Relaxed surfaces of CoCuFe2 (P4/mmm)

Miller indices refer to the conventional cell with roughly a = 2.8 Å, c = 5.8 Å. A slab's termination, or an adsorbate's site, needn't be the most stable one. Unless it was free, the lattice is the bulk crystal's, which may come from another functional.

A (001) slab (3 Co, 3 Cu and 6 Fe atoms, net moment 23.7 μB), relaxed in r2SCAN with the first 4 atoms held:
12
Lattice="2.8927 0 0 0 2.8927 0 0 0 29.459" pbc="T T F"
Fe 1.446 1.446 12.653
Co 0 0 14.015
Fe 1.446 1.446 15.377
Cu 0 0 16.806
Fe 1.446 1.446 7.128
Co 0 0 8.438
Fe 1.446 1.446 9.802
Cu 0 0 11.221
Fe 1.446 1.446 18.236
Co 0 0 19.594
Fe 1.446 1.446 20.984
Cu 0 0 22.397

A (102) slab (6 Co, 6 Cu and 12 Fe atoms, net moment 47.2 μB), relaxed in r2SCAN:
24
Lattice="2.8927 0 0 0 8.0397 0 0 0 24.2313" pbc="T T F"
Fe 1.446 7.855 6.996
Cu 0 1.897 7.118
Fe 1.446 4.011 7.115
Co 0 5.962 7.284
Fe 1.446 1.907 9.102
Co 0 3.878 9.094
Fe 1.446 5.881 9.145
Cu 0 7.935 9.06
Co 0 1.792 11.098
Fe 1.446 3.773 11.063
Fe 1.446 7.847 11.125
Cu 0 5.803 11.165
Fe 1.446 1.701 13.106
Cu 0 3.745 13.066
Co 0 7.756 13.134
Fe 1.446 5.775 13.168
Fe 1.446 3.667 15.086
Co 0 5.67 15.137
Fe 1.446 7.642 15.129
Cu 0 1.613 15.171
Co 0 3.586 16.948
Fe 1.446 5.537 17.117
Cu 0 7.651 17.114
Fe 1.446 1.693 17.235

A (001) slab (12 Co, 12 Cu and 24 Fe atoms, net moment 94.6 μB), relaxed in r2SCAN:
48
Lattice="2.8927 0 0 0 11.5707 0 0 0 30.8881" pbc="T T F"
Cu 0 8.799 7.171
Cu 0 11.449 7.171
Fe 1.446 1.469 8.462
Fe 1.446 4.339 8.476
Fe 1.446 7.209 8.462
Fe 1.446 10.124 8.63
Co 0 2.908 9.806
Co 0 5.77 9.806
Co 0 0.046 9.921
Co 0 8.632 9.921
Fe 1.446 1.531 11.226
Fe 1.446 4.339 11.171
Fe 1.446 7.147 11.226
Fe 1.446 10.124 11.29
Cu 0 0.103 12.645
Cu 0 8.575 12.645
Cu 0 2.984 12.668
Cu 0 5.694 12.668
Fe 1.446 10.124 13.981
Fe 1.446 1.514 14.091
Fe 1.446 7.164 14.091
Fe 1.446 4.339 14.179
Co 0 0 15.375
Co 0 8.678 15.375
Co 0 2.893 15.513
Co 0 5.785 15.513
Fe 1.446 10.124 16.71
Fe 1.446 1.378 16.797
Fe 1.446 7.3 16.797
Fe 1.446 4.339 16.907
Cu 0 2.79 18.243
Cu 0 5.888 18.243
Cu 0 8.769 18.22
Cu 0 11.479 18.22
Fe 1.446 4.339 19.598
Fe 1.446 1.361 19.662
Fe 1.446 7.317 19.662
Fe 1.446 10.124 19.717
Co 0 2.846 20.967
Co 0 5.832 20.967
Co 0 8.694 21.082
Co 0 11.555 21.082
Fe 1.446 4.339 22.258
Fe 1.446 1.424 22.427
Fe 1.446 7.254 22.427
Fe 1.446 10.124 22.412
Cu 0 3.014 23.717
Cu 0 5.664 23.717
